Relaxed structures: BaCa2PAs

Biaxial strain was applied to BaCa2PAs in the (100) plane. Positive strain is tensile. Indices refer to the conventional cell of the ordered crystal (P4mm). The atoms and the rest of the lattice relaxed, so that the only stress is the imposed one.

BaCa2PAs (P4mm), -1.6% biaxial strain in the (100) plane, relaxed in PBE (VASP):
{"group": "Pmm2", "cell": {"a": 4.96, "b": 5.088, "c": 7.114}, "sites": [["As", "1a", 0, 0, 0.8026], ["Ba", "1d", 0.5, 0.5, 0.9797], ["Ca", "1b", 0, 0.5, 0.5625], ["Ca", "1c", 0.5, 0, 0.5519], ["P", "1d", 0.5, 0.5, 0.4035]]}

BaCa2PAs (P4mm), -0.8% biaxial strain in the (100) plane, relaxed in PBE (VASP):
{"group": "Pmm2", "cell": {"a": 5.0, "b": 5.064, "c": 7.172}, "sites": [["As", "1a", 0, 0, 0.8013], ["Ba", "1d", 0.5, 0.5, 0.9808], ["Ca", "1b", 0, 0.5, 0.56], ["Ca", "1c", 0.5, 0, 0.5548], ["P", "1d", 0.5, 0.5, 0.4032]]}

BaCa2PAs (P4mm), +0.8% biaxial strain in the (100) plane, relaxed in PBE (VASP):
{"group": "Pmm2", "cell": {"a": 5.017, "b": 5.081, "c": 7.288}, "sites": [["As", "1a", 0, 0, 0.2014], ["Ba", "1d", 0.5, 0.5, 0.0168], ["Ca", "1b", 0, 0.5, 0.4397], ["Ca", "1c", 0.5, 0, 0.4446], ["P", "1d", 0.5, 0.5, 0.5973]]}

BaCa2PAs (P4mm), +1.6% biaxial strain in the (100) plane, relaxed in PBE (VASP):
{"group": "Pmm2", "cell": {"a": 4.995, "b": 5.121, "c": 7.346}, "sites": [["As", "1a", 0, 0, 0.2028], ["Ba", "1d", 0.5, 0.5, 0.0156], ["Ca", "1b", 0, 0.5, 0.4374], ["Ca", "1c", 0.5, 0, 0.4466], ["P", "1d", 0.5, 0.5, 0.5975]]}

BaCa2PAs (P4mm), +1.6% biaxial strain in the (100) plane, other dimensions held, relaxed in PBE (VASP):
{"group": "Pmm2", "cell": {"a": 5.04, "b": 5.121, "c": 7.346}, "sites": [["As", "1a", 0, 0, 0.2039], ["Ba", "1d", 0.5, 0.5, 0.0154], ["Ca", "1b", 0, 0.5, 0.4393], ["Ca", "1c", 0.5, 0, 0.4451], ["P", "1d", 0.5, 0.5, 0.5962]]}
